Relaxed surfaces of ThCuGe (P63/mmc)

Miller indices refer to the conventional cell with roughly a = 4.2 Å, c = 7.9 Å. A slab's termination, or an adsorbate's site, needn't be the most stable one. Unless it was free, the lattice is the bulk crystal's, which may come from another functional.

A (10-12) slab with O added as an adsorbate (Cu12Ge12OTh12), relaxed in RPBE with the first 20 atoms held:
37
Lattice="8.4689 0 0 0 11.0732 0 0 0 22.0307" pbc="T T F"
Ge 0 6.393 6.657
Ge 4.234 6.393 6.657
Cu 2.117 0.931 6.87
Cu 6.352 0.931 6.87
Th 2.117 8.548 7.011
Th 6.352 8.548 7.011
Ge 0 10.877 7.233
Ge 4.234 10.877 7.233
Th 0 3.07 7.259
Th 4.234 3.07 7.259
Cu 2.117 5.488 7.481
Cu 6.352 5.488 7.481
Cu 0 9.467 9.264
Cu 4.234 9.467 9.264
Ge 2.117 3.892 9.411
Ge 6.352 3.892 9.411
Th 2.117 0.679 9.765
Th 6.352 0.679 9.765
Th 0 6.215 9.765
Th 4.234 6.215 9.765
Ge 6.352 8.558 10.125
Cu 4.243 2.928 10.241
Cu 8.461 2.928 10.241
Ge 2.117 8.565 10.179
Cu 6.352 6.796 11.964
Cu 2.117 6.898 12.045
Ge 0.032 1.475 12.243
Ge 4.202 1.475 12.243
Th 4.4 9.3 12.412
Th 8.303 9.3 12.412
Th 2.117 3.834 12.502
Th 6.352 3.818 12.512
Cu 2.117 0.319 12.705
Cu 6.352 0.644 12.879
Ge 0.009 5.945 12.862
Ge 4.225 5.945 12.862
O 6.352 9.676 13.402
